Relaxed structures: In0.25Al0.75P0.9375Sb0.0625/Al0.625Ga0.375As0.75P0.25 on GaAs(001)

Each layer is strained to the substrate's lattice, and an alloy is one quasirandom cell.

A superlattice of the two layers (Al35As19Ga7In6P27Sb2), relaxed in r2SCAN:
96
Lattice="7.9917 0 0 0 7.9917 0 0 0 33.3707" pbc="T T T"
In 0.15 0.007 0.654
Al 3.846 0.005 0.677
Al 3.985 3.99 0.761
In 7.982 3.989 0.769
Sb 5.922 0.013 2.208
P 2.102 3.992 2.201
P 5.876 3.982 2.194
P 2.097 0.004 2.26
Al 2.049 5.966 3.546
Al 2.048 2.026 3.561
Al 5.963 5.844 3.62
Al 5.96 2.148 3.669
P 0.013 5.87 4.823
P 0.028 2.121 4.867
P 4.001 5.973 4.945
P 3.979 2.019 4.99
Al 0.002 4.016 6.288
Al 3.997 4.016 6.289
Al 4.014 7.972 6.269
In 7.963 7.973 6.26
P 2.011 4.104 7.546
P 5.977 3.998 7.641
P 2.104 7.893 7.637
P 5.876 0.001 7.732
In 2.051 2.042 8.982
Al 5.937 2.02 9.021
Al 2.043 5.957 8.988
Al 5.943 5.974 9.015
P 0.016 5.958 10.206
P 7.907 2.028 10.299
P 3.972 5.946 10.418
P 4.073 2.039 10.511
In 0.107 7.965 11.715
Al 3.89 7.971 11.712
In 7.982 4.018 11.84
Al 3.999 4.013 11.868
P 2.091 4 13.284
P 5.9 4.016 13.303
P 2.105 7.99 13.257
Sb 5.911 7.971 13.304
Al 2.042 1.995 14.593
Al 2.042 5.999 14.6
Al 5.977 2.141 14.721
Al 5.977 5.851 14.761
P 0.038 2.017 15.939
P 3.979 2.017 16.011
P 0.047 5.975 15.954
P 3.97 5.975 16.027
Al 4.038 0.003 17.311
Al 7.962 0.002 17.261
Al 0.054 3.994 17.281
Al 3.958 3.994 17.335
P 6.015 0.003 18.646
As 1.988 0.004 18.665
As 6.017 3.993 18.655
As 1.988 3.991 18.758
Al 6.01 1.956 20.029
Ga 6.01 6.035 20.026
Al 1.989 1.969 20.115
Al 1.989 6.021 20.102
As 4.024 1.971 21.461
As 7.97 1.972 21.498
As 4.02 6.021 21.459
As 7.974 6.02 21.495
Ga 4.008 3.998 22.838
Al 4.048 0 22.904
Ga 7.982 3.998 22.878
Al 7.94 7.991 22.94
As 2.012 0.001 24.268
As 2.014 3.992 24.273
As 5.978 3.996 24.273
P 5.979 7.991 24.278
Ga 5.951 1.952 25.635
Ga 5.951 6.04 25.636
Al 2.039 1.984 25.69
Ga 2.04 6.003 25.682
P 4.016 1.977 27.013
As 7.969 1.978 27.04
P 4.016 6.013 27.011
As 7.97 6.012 27.04
Al 4.026 3.998 28.285
Al 7.958 3.997 28.412
Al 4.036 7.989 28.36
Al 7.939 7.99 28.479
As 2.042 3.997 29.697
P 5.944 0 29.796
As 5.942 3.995 29.796
As 2.035 7.991 29.778
Al 2.042 2.033 31.139
Al 2.041 5.959 31.141
Al 5.93 1.951 31.172
Ga 5.931 6.041 31.176
As 0.01 2.03 32.445
As 0.012 5.962 32.46
As 3.962 2.016 32.655
As 3.957 5.975 32.665
